Relaxed point defects in HgCa2O4 (C2/m)

Each is one defect in a periodic cell, named by the atoms that it adds and removes. Nearby atoms may have rearranged, and its site needn't be the most stable one. Unless it was free, the lattice is the bulk crystal's, which may come from another functional.

One Ca vacancy (Ca15Hg8O32, charge -2), loosely relaxed in r2SCAN:
55
Lattice="-6.1947 -7.5072 0.003 6.1947 -7.5072 -0.003 4.3705 0 9.3066" pbc="T T T"
Hg -0.012 -11.278 0.008
Hg 3.11 -9.392 0.033
Hg -6.182 -7.514 0.007
Hg 3.111 -5.626 0.035
Hg -0.012 -3.738 0.007
O 2.558 -12.735 1.783
O 2.564 -2.269 1.787
O -0.016 -7.506 1.878
O -0.328 -11.26 1.963
O 2.836 -9.361 1.997
O 5.895 -7.506 1.958
O 2.838 -5.649 1.999
O -0.33 -3.758 1.962
Ca 0.742 -13.161 3.073
Ca 3.777 -11.274 3.059
Ca 0.639 -9.361 3.054
Ca 3.793 -7.506 3.065
Ca 0.642 -5.654 3.056
Ca 3.778 -3.734 3.059
Ca 0.742 -1.851 3.071
O 1.666 -11.238 4.119
O 4.806 -9.373 4.104
O 1.705 -7.509 4.102
O 4.805 -5.635 4.104
O 1.669 -3.772 4.121
O -1.364 -9.519 4.166
O 7.826 -7.504 4.152
O -1.348 -5.449 4.18
O 2.67 -11.266 5.22
O 5.79 -9.43 5.221
O 2.714 -7.515 5.2
O 5.787 -5.597 5.223
O 2.675 -3.761 5.22
O -0.359 -9.393 5.257
O -3.581 -7.513 5.264
O -0.353 -5.648 5.263
Ca 3.681 -13.19 6.171
Ca 3.69 -9.404 6.234
Ca 0.599 -7.517 6.233
Ca 6.762 -7.512 6.242
Ca 3.688 -5.623 6.235
Ca 3.681 -1.834 6.173
Ca 0.582 -11.251 6.261
Ca 0.582 -3.779 6.259
O 4.655 -11.291 7.348
O 1.62 -9.355 7.295
O 4.633 -7.513 7.26
O 1.62 -5.675 7.294
O 4.655 -3.734 7.348
O 7.752 -9.404 7.372
O -1.518 -7.512 7.356
O 7.754 -5.622 7.375
Hg 1.226 -9.483 9.234
Hg 4.468 -7.511 9.237
Hg 1.223 -5.534 9.229

One Ca vacancy (Ca15Hg8O32, charge -1, atomic moments summing to 0.9 μB), loosely relaxed in r2SCAN:
55
Lattice="-6.1947 -7.5072 0.003 6.1947 -7.5072 -0.003 4.3705 0 9.3066" pbc="T T T"
Hg -0.005 -11.236 0.018
Hg 3.123 -9.377 0.035
Hg -6.175 -7.516 0.012
Hg 3.124 -5.643 0.028
Hg 0 -3.778 0.014
O 2.561 -12.774 1.789
O 2.574 -2.2 1.801
O -0.051 -7.503 1.885
O -0.338 -11.227 1.974
O 2.841 -9.374 1.995
O 5.918 -7.5 1.971
O 2.845 -5.625 1.99
O -0.332 -3.775 1.969
Ca 0.7 -13.099 3.02
Ca 0.639 -9.341 3.048
Ca 0.697 -1.901 3.024
Ca 3.769 -11.311 3.06
Ca 3.793 -7.502 3.061
Ca 0.637 -5.665 3.056
Ca 3.767 -3.689 3.057
O 1.662 -11.229 4.128
O 4.804 -9.389 4.107
O 1.7 -7.508 4.102
O 7.918 -7.492 4.119
O 4.805 -5.608 4.105
O 1.67 -3.767 4.127
O -1.408 -9.389 4.192
O -1.381 -5.549 4.192
O -3.539 -7.529 5.147
O 2.675 -11.286 5.219
O -0.387 -9.429 5.24
O 5.819 -9.368 5.199
O 2.716 -7.519 5.192
O 5.822 -5.677 5.193
O 2.684 -3.745 5.219
O -0.366 -5.623 5.254
Ca 3.715 -13.143 6.229
Ca 3.678 -9.4 6.229
Ca 0.593 -7.518 6.224
Ca 3.678 -5.637 6.227
Ca 0.595 -11.282 6.269
Ca 0.592 -3.763 6.265
Ca 3.706 -1.896 6.257
Ca 6.713 -7.523 6.35
O 1.599 -9.375 7.283
O -1.544 -7.518 7.348
O 4.614 -7.517 7.273
O 1.607 -5.669 7.287
O 4.67 -11.264 7.355
O 7.772 -9.368 7.366
O 7.777 -5.676 7.358
O 4.674 -3.777 7.352
Hg 1.224 -9.464 9.232
Hg 4.437 -7.511 9.25
Hg 1.225 -5.552 9.232

One Hg vacancy (Ca16Hg7O32, charge -2), relaxed in r2SCAN:
55
Lattice="-6.1947 -7.5072 0.003 6.1947 -7.5072 -0.003 4.3705 0 9.3066" pbc="T T T"
Hg -0.002 -11.245 0
Hg 3.145 -9.352 0.022
Hg 3.147 -5.66 0.023
O -3.382 -9.359 1.949
O -3.382 -5.652 1.949
O -0.3 -11.231 1.96
O 2.811 -9.416 1.978
O -0.271 -7.504 1.964
O 2.812 -5.593 1.979
O -0.3 -3.777 1.958
O 5.848 -7.505 2.058
Ca 0.614 -13.24 2.947
Ca 0.616 -1.769 2.949
Ca 3.87 -7.503 3.02
Ca 3.781 -11.313 3.066
Ca 0.718 -9.396 3.07
Ca -2.42 -7.504 3.081
Ca 0.717 -5.611 3.07
Ca 3.78 -3.695 3.067
O 1.686 -11.318 4.094
O 4.736 -9.463 4.124
O -1.386 -9.346 4.103
O 1.685 -7.502 4.1
O 7.866 -7.502 4.102
O -1.387 -5.659 4.102
O 4.738 -5.541 4.125
O 1.684 -3.686 4.093
O 2.687 -11.326 5.21
O -0.368 -9.471 5.18
O 5.756 -9.353 5.202
O -3.495 -7.509 5.201
O 2.687 -7.51 5.203
O 5.756 -5.665 5.202
O -0.367 -5.548 5.18
O 2.685 -3.695 5.21
Ca 0.591 -11.317 6.236
Ca 3.652 -9.401 6.234
Ca 6.791 -7.507 6.221
Ca 3.652 -5.616 6.235
Ca 0.591 -3.699 6.236
Ca 0.502 -7.508 6.281
Ca 3.755 -13.243 6.356
Ca 3.754 -1.772 6.357
O -1.477 -7.508 7.244
O 4.672 -11.234 7.346
O 1.557 -9.418 7.326
O 4.643 -7.508 7.34
O 1.558 -5.596 7.326
O 4.672 -3.78 7.344
O 7.75 -9.361 7.355
O 7.751 -5.653 7.356
Hg 1.225 -9.353 9.283
Hg 4.37 -7.506 9.305
Hg 1.227 -5.66 9.284
Hg 4.372 -3.768 9.304

One Hg vacancy (Ca16Hg7O32, charge -4), loosely relaxed in r2SCAN:
55
Lattice="-6.1947 -7.5072 0.003 6.1947 -7.5072 -0.003 4.3705 0 9.3066" pbc="T T T"
Hg 0.004 -11.275 0.002
Hg 3.116 -9.356 0.005
Hg -0.065 -6.598 0.001
Hg 3.08 -5.682 0.009
O -0.312 -11.283 1.961
O -3.382 -9.403 1.957
O 2.811 -9.414 1.967
O -3.38 -5.652 1.958
O 2.838 -5.618 1.988
O -0.327 -3.674 1.994
O -0.309 -7.636 2.107
O 5.846 -7.5 2.071
Ca 0.62 -1.788 2.949
Ca 0.638 -13.251 2.968
Ca 0.679 -9.373 3.03
Ca 3.852 -7.507 3.045
Ca 0.643 -5.688 2.973
Ca 3.78 -11.292 3.061
Ca -2.359 -7.548 3.069
Ca 3.762 -3.755 3.088
O 1.686 -11.308 4.094
O 4.726 -9.444 4.124
O 1.681 -7.494 4.111
O 7.869 -7.528 4.104
O -1.444 -5.629 4.103
O 1.68 -3.756 4.086
O -1.429 -9.465 4.155
O 4.759 -5.571 4.152
O 5.8 -9.446 5.15
O -0.389 -5.574 5.148
O 2.686 -11.309 5.215
O -0.345 -9.425 5.172
O -3.495 -7.533 5.2
O 2.704 -7.507 5.206
O 5.814 -5.638 5.197
O 2.682 -3.769 5.212
Ca 0.587 -11.286 6.237
Ca 6.736 -7.548 6.241
Ca 0.601 -3.751 6.214
Ca 3.737 -13.251 6.33
Ca 3.704 -9.371 6.277
Ca 0.515 -7.501 6.264
Ca 3.73 -5.696 6.337
Ca 3.759 -1.788 6.349
O 4.703 -7.645 7.224
O -1.481 -7.499 7.239
O 4.677 -11.284 7.344
O 1.564 -9.412 7.335
O 7.765 -9.406 7.343
O 7.75 -5.65 7.343
O 1.522 -5.609 7.303
O 4.698 -3.682 7.302
Hg 1.249 -9.356 9.296
Hg 1.286 -5.678 9.29
Hg 4.376 -3.722 9.304

One Hg vacancy (Ca16Hg7O32, charge -1, atomic moments summing to 0.8 μB), loosely relaxed in r2SCAN:
55
Lattice="-6.1947 -7.5072 0.003 6.1947 -7.5072 -0.003 4.3705 0 9.3066" pbc="T T T"
Hg 0.001 -11.244 0.002
Hg 3.125 -9.354 0.013
Hg 0.002 -7.506 0
Hg 3.122 -5.655 0.012
Hg 0.004 -3.764 -0.001
O -0.291 -11.246 1.963
O -3.372 -9.382 1.958
O 2.81 -9.406 1.973
O -0.276 -7.507 1.967
O 5.861 -7.514 2.015
O -3.376 -5.63 1.955
O 2.812 -5.607 1.972
O -0.291 -3.772 1.961
Ca 0.659 -13.197 2.979
Ca 3.812 -7.506 3.017
Ca 0.661 -1.821 2.979
Ca 3.793 -11.285 3.066
Ca 0.706 -9.394 3.065
Ca -2.415 -7.503 3.059
Ca 0.706 -5.619 3.064
Ca 3.792 -3.725 3.068
O 1.684 -11.295 4.098
O -1.405 -9.35 4.111
O 4.769 -9.413 4.11
O 1.682 -7.503 4.104
O 7.882 -7.506 4.095
O -1.405 -5.655 4.109
O 4.765 -5.593 4.11
O 1.682 -3.716 4.101
O 2.687 -11.295 5.206
O -0.393 -9.418 5.193
O 5.779 -9.358 5.193
O -3.514 -7.508 5.211
O 2.685 -7.509 5.202
O 5.777 -5.661 5.192
O -0.395 -5.6 5.192
O 2.684 -3.716 5.208
Ca 0.575 -11.286 6.239
Ca 3.668 -9.393 6.238
Ca 6.782 -7.507 6.248
Ca 3.667 -5.619 6.236
Ca 0.574 -3.728 6.241
Ca 3.711 -13.192 6.318
Ca 0.556 -7.507 6.29
Ca 3.717 -1.815 6.325
O 4.656 -11.243 7.344
O 1.563 -9.404 7.33
O 7.751 -9.381 7.346
O -1.492 -7.496 7.287
O 4.643 -7.505 7.339
O 1.563 -5.606 7.33
O 7.748 -5.628 7.345
O 4.658 -3.767 7.343
Hg 1.241 -9.358 9.291
Hg 1.244 -5.657 9.289

One Hg vacancy (Ca16Hg7O32, charge -3, atomic moments summing to 0.7 μB), relaxed in r2SCAN:
55
Lattice="-6.1947 -7.5072 0.003 6.1947 -7.5072 -0.003 4.3705 0 9.3066" pbc="T T T"
Hg -0.05 -11.25 0
Hg 3.144 -9.351 0.018
Hg 0 -7.506 -0.001
Hg 3.135 -5.346 0.018
O -0.278 -11.236 1.982
O 2.815 -9.419 1.977
O -3.371 -9.33 2.007
O -0.268 -7.512 1.966
O -3.373 -5.644 1.951
O 2.792 -5.631 2.045
O -0.296 -3.781 1.964
O 5.857 -7.498 2.075
Ca 0.638 -1.763 2.943
Ca 0.617 -13.231 2.962
Ca 3.86 -7.485 3.003
Ca 3.752 -3.701 3.045
Ca 3.792 -11.312 3.069
Ca 0.714 -9.408 3.079
Ca -2.427 -7.519 3.071
Ca 0.729 -5.62 3.079
O 1.699 -11.316 4.094
O 4.742 -9.455 4.118
O -1.392 -9.36 4.103
O 1.671 -7.532 4.114
O 7.861 -7.489 4.109
O -1.388 -5.671 4.103
O 4.737 -5.531 4.126
O 1.656 -3.683 4.108
O 2.714 -11.327 5.197
O -0.366 -9.481 5.178
O 5.758 -9.342 5.2
O -3.49 -7.526 5.195
O 2.698 -7.482 5.191
O 5.762 -5.653 5.2
O -0.371 -5.557 5.185
O 2.671 -3.695 5.21
Ca 3.643 -9.392 6.226
Ca 6.797 -7.493 6.233
Ca 3.657 -5.605 6.223
Ca 0.578 -3.701 6.235
Ca 0.618 -11.313 6.258
Ca 0.509 -7.527 6.301
Ca 3.755 -1.782 6.343
Ca 3.731 -13.249 6.359
O -1.486 -7.514 7.229
O 4.666 -11.232 7.34
O 1.579 -9.383 7.262
O 4.638 -7.5 7.339
O 7.742 -5.683 7.294
O 1.556 -5.593 7.326
O 4.648 -3.777 7.323
O 7.744 -9.368 7.351
Hg 1.235 -9.647 9.286
Hg 1.226 -5.662 9.285
Hg 4.421 -3.761 9.305

One Hg vacancy (Ca16Hg7O32, charge -5, atomic moments summing to 0.7 μB), relaxed in r2SCAN:
55
Lattice="-6.1947 -7.5072 0.003 6.1947 -7.5072 -0.003 4.3705 0 9.3066" pbc="T T T"
Hg 3.135 -9.363 0.004
Hg -0.158 -6.62 0.007
O -0.293 -11.293 1.966
O -3.366 -9.384 1.983
O 2.817 -9.431 1.966
O -3.378 -5.65 1.967
O -0.32 -3.684 1.996
O -0.273 -7.643 2.115
O 5.881 -7.51 2.083
O 2.836 -5.669 2.108
Ca 0.642 -13.255 2.981
Ca 0.685 -9.397 3.042
Ca 3.857 -7.496 3.014
Ca 0.688 -5.698 2.995
Ca 0.632 -1.793 2.955
Ca 3.797 -11.296 3.061
Ca -2.339 -7.554 3.058
Ca 3.745 -3.789 3.063
O 1.704 -11.317 4.097
O -1.419 -9.486 4.147
O 4.736 -9.441 4.125
O 1.679 -7.548 4.132
O 7.886 -7.529 4.101
O -1.439 -5.636 4.106
O 1.656 -3.723 4.093
O 4.762 -5.577 4.158
O 2.715 -11.284 5.207
O -0.342 -9.459 5.176
O 5.802 -9.427 5.162
O -3.463 -7.56 5.181
O 2.72 -7.511 5.205
O -0.385 -5.584 5.154
O 5.828 -5.642 5.198
O 2.675 -3.769 5.202
Ca 0.599 -3.749 6.212
Ca 3.715 -13.263 6.349
Ca 0.619 -11.321 6.267
Ca 3.714 -9.36 6.283
Ca 0.527 -7.518 6.262
Ca 6.769 -7.525 6.259
Ca 3.727 -5.698 6.321
Ca 3.761 -1.806 6.336
O 4.722 -7.635 7.241
O -1.465 -7.522 7.222
O 4.68 -11.283 7.34
O 1.576 -9.397 7.317
O 7.766 -9.414 7.338
O 7.774 -5.696 7.264
O 1.502 -5.609 7.279
O 4.653 -3.706 7.261
Hg 4.348 -11.294 9.303
Hg 1.25 -9.409 9.298
Hg 1.288 -5.681 9.281
Hg 7.128 -5.201 9.288
Hg 4.388 -3.72 9.289

One O vacancy (Ca16Hg8O31, charge -2), relaxed in r2SCAN:
55
Lattice="-6.1947 -7.5072 0.003 6.1947 -7.5072 -0.003 4.3705 0 9.3066" pbc="T T T"
Hg -3.097 -9.39 0.03
Hg 3.119 -9.34 0.02
Hg 3.112 -5.647 0.007
Hg -3.177 -4.742 0.023
Hg -6.129 -7.505 0.069
O -0.274 -11.268 1.943
O -3.393 -9.403 2.001
O 2.826 -9.285 2.023
O -0.254 -7.498 1.964
O 6.001 -7.54 2.049
O 2.844 -5.633 1.977
O -0.221 -3.741 1.975
O -3.434 -5.791 2.127
Ca 3.739 -11.339 2.962
Ca 0.717 -9.352 3.043
Ca 0.76 -13.132 3.075
Ca -2.408 -7.497 3.051
Ca 3.832 -7.526 3.078
Ca 0.698 -5.636 3.076
Ca 3.821 -3.76 3.067
Ca 0.731 -1.921 3.12
O 1.633 -11.205 4.097
O 4.802 -9.467 4.107
O -1.377 -9.39 4.09
O 1.707 -7.482 4.114
O -1.403 -5.631 4.096
O 4.784 -5.621 4.115
O 1.707 -3.797 4.119
O -3.77 -7.551 4.928
O 2.648 -11.301 5.181
O -0.412 -9.351 5.225
O 5.834 -9.376 5.192
O 2.73 -7.609 5.186
O -0.405 -5.664 5.211
O 5.821 -5.713 5.179
O 2.722 -3.724 5.206
Ca 3.593 -13.27 6.125
Ca 0.539 -11.263 6.243
Ca 3.694 -9.455 6.239
Ca 3.59 -1.75 6.154
Ca 0.625 -7.493 6.325
Ca 6.803 -7.524 6.297
Ca 3.626 -5.663 6.273
Ca 0.63 -3.845 6.358
O 4.577 -11.346 7.272
O 7.771 -9.309 7.325
O 4.646 -7.555 7.339
O 1.61 -5.757 7.254
O 7.731 -5.622 7.344
O 4.626 -3.736 7.313
O 1.569 -9.443 7.374
O -1.559 -7.508 7.398
Hg 4.405 -11.314 9.266
Hg 4.339 -7.509 9.298
Hg 4.315 -3.75 9.285

One O vacancy (Ca16Hg8O31, charge -4), relaxed in r2SCAN:
55
Lattice="-6.1947 -7.5072 0.003 6.1947 -7.5072 -0.003 4.3705 0 9.3066" pbc="T T T"
Hg -3.086 -9.343 0.046
Hg -3.107 -5.609 0.022
Hg 0.021 -3.709 0.013
Hg 3.931 -6.331 0.067
Hg -5.859 -7.667 0.248
O -0.302 -11.337 2.007
O 2.834 -9.382 2.01
O 2.687 -5.565 2.033
O -3.342 -5.509 2.004
O -0.3 -3.681 1.983
O -3.286 -9.434 2.05
O -0.388 -7.393 2.052
Ca 0.576 -9.324 2.961
Ca -2.377 -7.471 3.038
Ca 3.546 -7.412 3.021
Ca 0.639 -5.642 2.98
Ca 3.759 -3.865 3.016
Ca 0.776 -12.991 3.096
Ca 3.823 -11.151 3.104
Ca 0.8 -1.922 3.061
O 4.855 -9.176 3.987
O 7.77 -7.451 3.988
O 4.826 -5.756 4.017
O 1.711 -11.16 4.117
O -1.48 -9.417 4.114
O 1.541 -7.533 4.131
O 1.648 -3.736 4.144
O -1.495 -5.56 4.152
O 5.79 -9.369 5.141
O -3.613 -7.541 5.098
O 5.793 -5.506 5.13
O 2.731 -11.12 5.207
O -0.433 -9.441 5.185
O 2.608 -7.478 5.187
O -0.428 -5.586 5.188
O 2.685 -3.783 5.209
Ca 3.61 -13.172 6.319
Ca 0.614 -11.241 6.318
Ca 3.709 -9.268 6.321
Ca 0.473 -7.504 6.273
Ca 6.703 -7.393 6.306
Ca 3.684 -5.635 6.271
Ca 0.544 -3.743 6.259
Ca 3.658 -1.829 6.267
O -1.587 -7.525 7.239
O 4.61 -7.378 7.175
O 7.693 -5.553 7.249
O 4.639 -11.315 7.276
O 7.712 -9.394 7.297
O 4.627 -3.717 7.347
O 1.531 -9.338 7.357
O 1.523 -5.606 7.354
Hg 4.33 -11.302 9.289
Hg 7.435 -9.294 9.3
Hg 4.541 -8.396 9.298

One O vacancy (Ca16Hg8O31, charge -5, atomic moments summing to 0.7 μB), relaxed in r2SCAN:
55
Lattice="-6.1947 -7.5072 0.003 6.1947 -7.5072 -0.003 4.3705 0 9.3066" pbc="T T T"
Hg -3.098 -9.338 0.033
Hg 0.025 -8.424 0.003
Hg 0.011 -3.646 0.016
Hg 3.992 -6.188 0.084
Hg 0.103 -0.342 0.191
O -0.278 -11.289 2.042
O -3.295 -9.416 2.044
O 2.823 -9.346 1.985
O 2.736 -5.57 2.01
O -0.265 -3.712 2.006
O -0.313 -7.396 2.07
O -3.279 -5.469 2.133
Ca 0.598 -9.303 2.992
Ca -2.374 -7.406 2.99
Ca 3.601 -7.417 3.036
Ca 0.672 -5.629 2.989
Ca 3.801 -3.845 3.029
Ca 0.859 -12.95 3.09
Ca 3.835 -11.168 3.065
Ca 0.801 -1.959 3.06
O 4.872 -9.183 3.979
O 7.691 -7.481 3.981
O 4.865 -5.752 3.999
O 1.714 -11.086 4.148
O -1.469 -9.376 4.104
O 1.599 -7.511 4.15
O -1.45 -5.555 4.168
O 1.692 -3.751 4.15
O -3.619 -7.505 5.03
O 5.792 -9.41 5.139
O 5.795 -5.482 5.132
O 2.758 -11.132 5.211
O -0.419 -9.413 5.173
O 2.674 -7.49 5.197
O -0.367 -5.571 5.193
O 2.742 -3.772 5.202
Ca 3.661 -1.822 6.224
Ca 3.627 -13.161 6.291
Ca 0.612 -11.224 6.316
Ca 3.737 -9.295 6.34
Ca 0.504 -7.447 6.309
Ca 6.714 -7.395 6.251
Ca 0.606 -3.784 6.321
Ca 3.652 -5.626 6.37
O -1.631 -7.529 7.155
O 4.664 -7.396 7.196
O 4.655 -11.306 7.263
O 1.53 -9.339 7.335
O 7.714 -9.343 7.281
O 7.695 -5.559 7.254
O 4.647 -3.689 7.338
O 1.574 -5.579 7.369
Hg 4.383 -11.323 9.302
Hg 7.451 -9.304 9.284
Hg 0.481 -6.038 9.293

One interstitial Ca atom (Ca17Hg8O32, charge +2), loosely relaxed in r2SCAN:
57
Lattice="-6.1947 -7.5072 0.003 6.1947 -7.5072 -0.003 4.3705 0 9.3066" pbc="T T T"
Hg 3.075 -9.653 0.023
Hg 3.073 -5.369 0.031
Hg 0.023 -7.513 0.099
O -0.337 -11.259 1.893
O -3.243 -9.4 1.897
O -3.242 -5.621 1.896
O -0.336 -3.757 1.895
O 2.65 -9.61 1.953
O 5.633 -7.51 1.973
O 2.654 -5.412 1.957
O -0.162 -7.512 2.074
Ca 3.214 -7.511 2.455
Ca 0.869 -12.996 2.792
Ca 0.867 -2.019 2.801
Ca -2.402 -7.509 3.045
Ca 3.834 -11.271 3.102
Ca 0.616 -9.464 3.111
Ca 0.618 -5.557 3.109
Ca 3.835 -3.747 3.102
O 7.748 -7.503 3.925
O 1.676 -11.322 4.12
O -1.465 -9.347 4.128
O -1.465 -5.668 4.125
O 1.675 -3.695 4.121
O 1.778 -7.51 4.232
Ca 5.393 -7.507 4.216
O 5.202 -9.759 4.255
O 5.216 -5.251 4.256
O 3.165 -7.508 4.794
O -3.738 -7.512 5.129
O 2.699 -11.209 5.183
O -0.438 -9.345 5.202
O -0.438 -5.681 5.2
O 2.699 -3.818 5.181
O 5.863 -9.275 5.499
O 5.858 -5.744 5.504
Ca 3.647 -13.121 6.219
Ca 0.573 -11.24 6.23
Ca 0.57 -3.781 6.228
Ca 3.643 -1.9 6.217
Ca 3.671 -9.405 6.312
Ca 0.484 -7.511 6.306
Ca 3.669 -5.615 6.315
Ca 6.937 -7.509 6.738
O 4.659 -11.282 7.303
O 1.566 -9.324 7.275
O 1.562 -5.694 7.274
O 4.659 -3.737 7.303
O 7.857 -9.513 7.424
O -1.653 -7.51 7.365
O 4.663 -7.51 7.436
O 7.859 -5.506 7.427
Hg 4.342 -11.253 9.241
Hg 1.352 -9.349 9.241
Hg 1.354 -5.672 9.241
Hg 4.345 -3.764 9.244
Hg 10.381 -7.507 9.301

One interstitial Hg atom (Ca16Hg9O32, charge +2), relaxed in r2SCAN:
57
Lattice="-6.1947 -7.5072 0.003 6.1947 -7.5072 -0.003 4.3705 0 9.3066" pbc="T T T"
Hg 0.01 -11.273 0.015
Hg 3.081 -9.391 0.012
Hg 0.015 -7.508 0.045
Hg 3.08 -5.627 0.013
Hg 0.008 -3.744 0.015
Hg -4.262 -7.5 1.36
O -3.361 -9.441 1.934
O 5.893 -7.51 1.866
O -3.341 -5.569 1.935
O -0.296 -11.257 1.975
O 2.822 -9.379 1.977
O -0.262 -7.507 2.009
O 2.82 -5.634 1.978
O -0.299 -3.757 1.975
Ca 3.806 -11.196 3.096
Ca 0.725 -9.387 3.066
Ca 3.743 -7.506 3.088
Ca 0.723 -5.623 3.066
Ca 3.809 -3.816 3.092
Ca 0.635 -13.008 3.177
Ca 0.629 -1.998 3.172
Ca -2.129 -7.504 3.327
O 7.911 -7.502 3.948
O 1.692 -11.232 4.118
O -1.391 -9.485 4.135
O 4.776 -9.336 4.142
O 1.667 -7.503 4.137
O 4.779 -5.673 4.14
O -1.389 -5.524 4.138
O 1.696 -3.767 4.114
O -3.571 -7.514 5.145
O 2.681 -11.229 5.218
O -0.409 -9.371 5.24
O 5.789 -9.369 5.231
O 2.665 -7.515 5.242
O -0.407 -5.652 5.241
O 5.79 -5.654 5.232
O 2.678 -3.804 5.215
Ca 3.645 -13.081 6.246
Ca 3.644 -1.943 6.244
Ca 0.566 -11.269 6.268
Ca 3.691 -9.373 6.287
Ca 0.575 -7.51 6.287
Ca 6.767 -7.51 6.309
Ca 3.694 -5.652 6.286
Ca 0.563 -3.75 6.267
O -1.677 -7.513 7.228
O 1.584 -9.429 7.313
O 1.584 -5.588 7.31
O 4.664 -11.267 7.365
O 7.754 -9.388 7.359
O 4.663 -7.511 7.394
O 7.755 -5.634 7.361
O 4.663 -3.755 7.365
Hg 10.178 -7.515 9.119
Hg 1.427 -5.39 9.248
Hg 1.417 -9.63 9.25

One interstitial Hg atom (Ca16Hg9O32, charge -2), relaxed in r2SCAN:
57
Lattice="-6.1947 -7.5072 0.003 6.1947 -7.5072 -0.003 4.3705 0 9.3066" pbc="T T T"
Hg 3.081 -9.352 0.012
Hg -0.069 -7.498 0.011
Hg 2.997 -5.815 0
Hg -3.032 -5.385 0.029
Hg 0.034 -3.698 0.018
Hg 0.237 -11.281 0.055
Hg -3.729 -8.119 0.244
O -0.101 -11.225 2.033
O 2.811 -9.342 1.986
O -0.307 -7.495 1.983
O 5.81 -7.443 1.976
O 2.719 -5.741 1.991
O -3.335 -5.497 2.025
O -0.281 -3.731 1.982
O -3.407 -9.337 2.191
Ca 3.758 -3.703 2.93
Ca 0.702 -13.095 3.063
Ca 3.804 -11.212 3.084
Ca 0.689 -9.336 3.114
Ca -2.435 -7.498 3.092
Ca 3.761 -7.469 3.103
Ca 0.666 -5.649 3.089
Ca 0.718 -1.84 3.067
O 1.699 -11.206 4.134
O -1.433 -9.366 4.115
O 4.758 -9.339 4.123
O 7.81 -7.414 4.121
O -1.421 -5.611 4.143
O 4.761 -5.549 4.081
O 1.638 -3.797 4.09
O 1.665 -7.504 4.18
O 2.72 -11.287 5.212
O 5.772 -9.363 5.209
O -0.423 -9.337 5.225
O -3.558 -7.497 5.205
O 2.697 -7.396 5.245
O 5.757 -5.583 5.193
O 2.67 -3.693 5.155
O -0.424 -5.647 5.254
Ca 0.577 -11.204 6.246
Ca 6.726 -7.49 6.25
Ca 3.672 -5.546 6.246
Ca 0.575 -3.727 6.232
Ca 3.649 -1.86 6.221
Ca 3.634 -13.114 6.272
Ca 3.618 -9.354 6.268
Ca 0.578 -7.492 6.407
O 1.551 -9.366 7.147
O 7.722 -9.361 7.344
O -1.757 -7.477 7.305
O 7.672 -5.698 7.31
O 1.618 -5.453 7.346
O 4.72 -11.258 7.357
O 4.616 -7.464 7.353
O 4.645 -3.7 7.352
Hg 1.872 -10.578 9.094
Hg 10.298 -7.422 9.278

One interstitial Hg atom (Ca16Hg9O32, charge -4), relaxed in r2SCAN:
57
Lattice="-6.1947 -7.5072 0.003 6.1947 -7.5072 -0.003 4.3705 0 9.3066" pbc="T T T"
Hg -3.016 -9.533 0.044
Hg 2.981 -9.405 0.006
Hg -0.033 -7.516 0.032
Hg 3.042 -5.602 0.016
Hg 0.077 -11.331 0.055
Hg 0.108 -3.709 0.061
Hg -4.398 -7.083 0.407
O -0.256 -11.268 2.022
O -3.282 -9.476 2.049
O 2.721 -9.354 2.048
O -0.278 -7.507 2.004
O 2.795 -5.59 2.016
O -0.128 -3.76 2.061
O 6.034 -7.514 2.21
O -3.405 -5.684 2.226
Ca 3.759 -11.321 2.97
Ca 3.882 -7.542 3.001
Ca 0.728 -13.188 3.147
Ca 0.709 -9.368 3.112
Ca -2.434 -7.489 3.112
Ca 0.72 -5.638 3.121
Ca 3.823 -3.771 3.107
Ca 0.709 -1.869 3.085
O 4.743 -9.492 4.101
O -1.393 -9.369 4.142
O 1.719 -7.489 4.142
O -1.41 -5.639 4.119
O 1.67 -11.222 4.159
O 7.855 -7.596 4.206
O 4.741 -5.617 4.162
O 1.732 -3.77 4.16
O 2.702 -11.33 5.224
O -0.374 -9.427 5.228
O 5.76 -9.432 5.199
O 2.746 -7.617 5.206
O 5.766 -5.669 5.245
O -0.368 -5.617 5.195
O 2.767 -3.702 5.233
O -3.476 -7.509 5.271
Ca 3.694 -9.459 6.245
Ca 3.726 -13.194 6.285
Ca 0.582 -11.278 6.268
Ca 6.774 -7.538 6.282
Ca 3.624 -5.655 6.277
Ca 0.624 -3.821 6.28
Ca 3.691 -1.846 6.327
Ca 0.571 -7.515 6.386
O 1.579 -5.693 7.146
O -1.557 -7.523 7.184
O 7.627 -9.413 7.252
O 7.673 -5.597 7.318
O 4.663 -11.296 7.378
O 1.645 -9.515 7.359
O 4.638 -7.552 7.373
O 4.707 -3.76 7.367
Hg 9.538 -7.57 9.154
Hg 1.752 -4.731 9.246
